Relaxed point defects in CaZnS2 (P63mc)

Each is one defect in a periodic cell, named by the atoms that it adds and removes. Nearby atoms may have rearranged, and its site needn't be the most stable one. Unless it was free, the lattice is the bulk crystal's, which may come from another functional.

Sb in place of one S atom (Ca14S27SbZn14, charge -1), loosely relaxed in r2SCAN:
56
Lattice="-7.9122 -6.8522 0 -9.8902 3.4261 0 0 0 -12.9955" pbc="T T T"
Zn -9.886 3.396 -12.285
Zn -13.869 -3.45 -12.083
Zn -9.855 -3.442 -12.087
Zn -5.982 -3.437 -12.086
Zn -11.882 0.03 -12.082
Zn -7.897 0.03 -12.088
Zn -3.931 -0.039 -12.084
Sb -7.912 -6.839 -9.899
S -13.755 -3.493 -9.877
S -5.934 -3.356 -9.875
S -9.866 -3.308 -9.88
S -11.978 -0.028 -9.876
S -7.861 -0.021 -9.877
S -4.007 -0.025 -9.873
Ca -11.759 -4.592 -8.534
Ca -13.924 -1.209 -8.535
Ca -5.932 -1.133 -8.454
Ca -9.919 -1.027 -8.54
Ca -7.912 -4.432 -8.413
Ca -2.081 -1.199 -8.408
Ca -7.801 2.235 -8.417
S -11.873 -2.28 -6.586
S -9.905 -5.686 -6.505
S -15.796 -2.28 -6.505
S -7.928 -2.252 -6.525
S -3.973 -2.308 -6.529
S -9.902 1.128 -6.507
S -5.906 1.138 -6.527
Zn -7.907 -6.84 -5.606
Zn -13.809 -3.398 -5.59
Zn -9.928 -3.399 -5.592
Zn -5.923 -3.429 -5.59
Zn -11.86 -0.031 -5.59
Zn -7.93 0.004 -5.591
Zn -3.947 0.02 -5.592
S -13.812 -3.429 -3.377
S -9.914 -3.396 -3.379
S -5.971 -3.426 -3.382
S -11.891 -0.038 -3.378
S -7.899 0.02 -3.383
S -3.941 -0.031 -3.384
S -9.894 3.421 -3.383
Ca -9.896 -5.696 -2.012
Ca -15.813 -2.288 -2.016
Ca -7.926 -2.253 -1.994
Ca -3.983 -2.31 -2.002
Ca -9.904 1.126 -2.017
Ca -5.904 1.131 -2.002
Ca -11.872 -2.287 -1.934
S -7.916 -4.484 -0.177
S -2.051 -1.192 -0.178
S -7.83 2.246 -0.176
S -5.935 -1.141 -0.073
S -11.838 -4.586 -0.048
S -13.878 -1.155 -0.049
S -9.894 -1.105 -0.049

Sb in place of one S atom (Ca14S27SbZn14, charge +1, atomic moments summing to 1.1 μB), loosely relaxed in r2SCAN:
56
Lattice="-7.9122 -6.8522 0 -9.8902 3.4261 0 0 0 -12.9955" pbc="T T T"
Sb -7.902 -4.539 -12.694
Zn -13.9 -3.461 -12.093
Zn -10.177 -3.174 -12.073
Zn -11.877 0.031 -12.092
Zn -7.871 -0.016 -12.095
Zn -3.902 0.067 -12.091
Zn -9.867 3.167 -12.062
Zn -5.56 -3.177 -12.037
S -5.959 -3.461 -9.893
S -13.851 -3.443 -9.887
S -9.892 -3.446 -9.896
S -11.892 -0.036 -9.884
S -7.915 -0.043 -9.89
S -3.956 -0.03 -9.886
S -9.894 3.353 -9.844
Ca -11.881 -4.6 -8.492
Ca -7.929 -4.623 -8.472
Ca -13.85 -1.178 -8.474
Ca -5.941 -1.154 -8.482
Ca -1.997 -1.182 -8.473
Ca -9.895 -1.146 -8.482
Ca -7.899 2.241 -8.484
S -9.887 -5.719 -6.557
S -15.833 -2.301 -6.56
S -11.861 -2.305 -6.569
S -7.912 -2.312 -6.558
S -3.971 -2.312 -6.56
S -9.896 1.131 -6.552
S -5.939 1.125 -6.573
Zn -13.846 -3.432 -5.636
Zn -9.881 -3.428 -5.583
Zn -5.931 -3.446 -5.584
Zn -11.866 -0.011 -5.611
Zn -7.921 -0.018 -5.622
Zn -3.957 0.001 -5.641
Zn -9.89 3.418 -5.582
S -7.923 -6.824 -3.368
S -5.972 -3.457 -3.361
S -13.789 -3.448 -3.425
S -9.864 -3.443 -3.364
S -11.874 -0.001 -3.404
S -4.009 -0.049 -3.432
S -7.93 0.059 -3.414
Ca -9.985 -5.767 -2.077
Ca -15.746 -2.36 -2.069
Ca -7.918 -2.183 -2.054
Ca -11.849 -2.268 -2.042
Ca -3.96 -2.311 -2.042
Ca -5.934 1.144 -2.038
Ca -9.918 1.161 -2.037
S -11.892 -4.528 -0.081
S -2.002 -1.167 -0.074
S -13.828 -1.143 -0.078
S -5.855 -1.078 -0.08
S -9.928 -1.044 -0.085
S -7.879 2.206 -0.082

Sb in place of one S atom (Ca14S27SbZn14, charge +3), loosely relaxed in r2SCAN:
56
Lattice="-7.9122 -6.8522 0 -9.8902 3.4261 0 0 0 -12.9955" pbc="T T T"
S -11.853 -4.558 -12.97
S -9.872 -1.145 -12.967
S -5.911 -1.129 -12.965
S -1.889 -1.092 -12.95
Zn -17.675 -3.356 -12.535
Zn -13.836 -3.454 -12.28
Zn -5.938 -3.398 -12.283
Zn -9.87 -3.41 -12.052
Zn -11.811 0 -12.074
Zn -7.904 0 -12.061
Zn -3.929 0.025 -12.06
Sb -16.658 -2.751 -10.224
S -6.172 -3.786 -9.991
S -14.282 -3.425 -9.99
S -11.966 -0.004 -9.85
S -9.83 -3.658 -9.821
S -3.99 -0.086 -9.836
S -8.001 0.174 -9.827
Ca -9.939 -1.213 -8.577
Ca -11.959 -4.631 -8.491
Ca -6.043 -1.18 -8.519
Ca -2.022 -1.176 -8.407
Ca -13.881 -1.142 -8.388
Ca -8.035 -4.48 -7.987
Ca -7.881 2.138 -7.997
S -11.918 -2.316 -6.627
S -4.004 -2.307 -6.603
S -9.965 -5.757 -6.524
S -15.824 -2.275 -6.452
S -7.946 -2.228 -6.518
S -9.969 1.123 -6.53
S -5.902 1.081 -6.502
Zn -11.94 -0.026 -5.576
Zn -13.802 -3.403 -5.525
Zn -10.047 -3.409 -5.547
Zn -5.927 -3.377 -5.52
Zn -3.992 -0.07 -5.533
Zn -0.079 -0.052 -5.511
Zn -7.953 -0.043 -5.528
S -9.888 -3.395 -3.377
S -11.885 -0.03 -3.383
S -7.909 0.044 -3.358
S -13.754 -3.458 -3.347
S -5.903 -3.346 -3.34
S -3.909 -0.047 -3.348
S -0.011 0.001 -3.329
Ca -15.764 -2.262 -2.122
Ca -9.901 -5.666 -2.017
Ca -11.832 -2.27 -1.959
Ca -3.906 -2.287 -1.951
Ca -7.919 -2.239 -2.027
Ca -9.909 1.118 -2.018
Ca -5.89 1.102 -2.019
S -7.927 -4.469 -0.191
S -7.837 2.224 -0.191
S -13.838 -1.134 -0.025

Sb in place of one S atom (Ca14S27SbZn14, atomic moments summing to 0.5 μB), loosely relaxed in r2SCAN:
56
Lattice="-7.9122 -6.8522 0 -9.8902 3.4261 0 0 0 -12.9955" pbc="T T T"
Zn -9.892 3.382 -12.412
Zn -13.862 -3.439 -12.086
Zn -9.859 -3.434 -12.087
Zn -5.972 -3.439 -12.092
Zn -11.878 0.021 -12.085
Zn -7.911 0.013 -12.089
Zn -3.949 -0.025 -12.091
Sb -7.926 -6.795 -9.982
S -13.931 -3.496 -9.868
S -9.886 -3.377 -9.872
S -5.948 -3.382 -9.875
S -11.929 -0.025 -9.871
S -7.859 0.016 -9.87
S -3.819 -0.027 -9.872
Ca -11.853 -4.566 -8.545
Ca -13.9 -1.187 -8.527
Ca -9.89 -1.085 -8.536
Ca -5.869 -1.107 -8.518
Ca -7.913 -4.384 -8.352
Ca -2.018 -1.263 -8.306
Ca -7.876 2.199 -8.306
S -11.873 -2.285 -6.597
S -9.902 -5.691 -6.533
S -15.812 -2.275 -6.522
S -3.973 -2.307 -6.534
S -7.914 -2.237 -6.528
S -9.89 1.114 -6.491
S -5.904 1.136 -6.541
Zn -7.914 -6.825 -5.59
Zn -13.807 -3.399 -5.591
Zn -9.929 -3.399 -5.592
Zn -5.925 -3.414 -5.584
Zn -11.873 -0.052 -5.586
Zn -7.895 -0.011 -5.571
Zn -3.944 0.022 -5.59
S -13.814 -3.431 -3.385
S -9.913 -3.387 -3.386
S -5.963 -3.417 -3.383
S -11.9 -0.039 -3.382
S -7.89 0.018 -3.373
S -3.956 -0.023 -3.388
S -0.007 -0.004 -3.379
Ca -9.906 -5.685 -2.035
Ca -15.806 -2.282 -2.035
Ca -7.924 -2.259 -2
Ca -3.977 -2.3 -2.004
Ca -9.908 1.116 -2.036
Ca -5.909 1.141 -1.996
Ca -11.876 -2.287 -1.945
S -7.918 -4.497 -0.176
S -2.034 -1.177 -0.17
S -7.86 2.257 -0.162
S -11.854 -4.572 -0.029
S -13.87 -1.154 -0.037
S -9.894 -1.117 -0.038
S -5.927 -1.133 -0.046

Sb in place of one S atom (Ca14S27SbZn14, charge +2, atomic moments summing to 0.5 μB), loosely relaxed in r2SCAN:
56
Lattice="-7.9122 -6.8522 0 -9.8902 3.4261 0 0 0 -12.9955" pbc="T T T"
S -5.907 -1.126 -12.978
Zn -0.07 -0.022 -12.525
Zn -3.915 -0.031 -12.252
Zn -13.861 -3.409 -12.096
Zn -9.861 -3.416 -12.147
Zn -5.934 -3.449 -12.095
Zn -11.883 -0.007 -12.081
Zn -7.94 -0.003 -12.091
Sb -8.747 -6.527 -10.156
S -3.344 0.01 -10.002
S -13.912 -3.503 -9.871
S -9.798 -3.501 -9.895
S -6.008 -3.511 -9.86
S -7.819 0.061 -9.866
S -11.818 0.11 -9.844
Ca -13.826 -1.17 -8.551
Ca -5.826 -1.153 -8.562
Ca -11.847 -4.545 -8.496
Ca -9.83 -1.143 -8.543
Ca -7.954 2.281 -8.398
Ca -7.894 -4.395 -8.157
Ca -2.028 -1.35 -7.988
S -15.83 -2.298 -6.558
S -11.86 -2.296 -6.623
S -5.906 1.143 -6.622
S -9.923 -5.697 -6.488
S -4.034 -2.33 -6.505
S -7.896 -2.205 -6.529
S -9.844 1.11 -6.495
Zn -13.81 -3.421 -5.594
Zn -9.941 -3.382 -5.567
Zn -5.967 -3.415 -5.556
Zn -11.861 -0.126 -5.567
Zn -7.841 0.019 -5.564
Zn -17.772 -3.401 -5.538
Zn -4.015 0.05 -5.537
S -13.824 -3.439 -3.396
S -9.906 -3.357 -3.379
S -5.982 -3.449 -3.373
S -11.903 -0.045 -3.389
S -7.869 0.018 -3.371
S -4.005 -0.015 -3.355
S -9.891 3.408 -3.35
Ca -9.917 -5.672 -2.092
Ca -9.907 1.087 -2.065
Ca -15.802 -2.293 -2.032
Ca -11.887 -2.291 -1.968
Ca -7.912 -2.257 -2.007
Ca -3.992 -2.319 -2.047
Ca -5.938 1.163 -1.971
S -7.899 -4.501 -0.173
S -2.037 -1.216 -0.242
S -7.943 2.291 -0.056
S -11.866 -4.569 -0.029
S -13.847 -1.148 -0.016
S -9.889 -1.134 -0.016
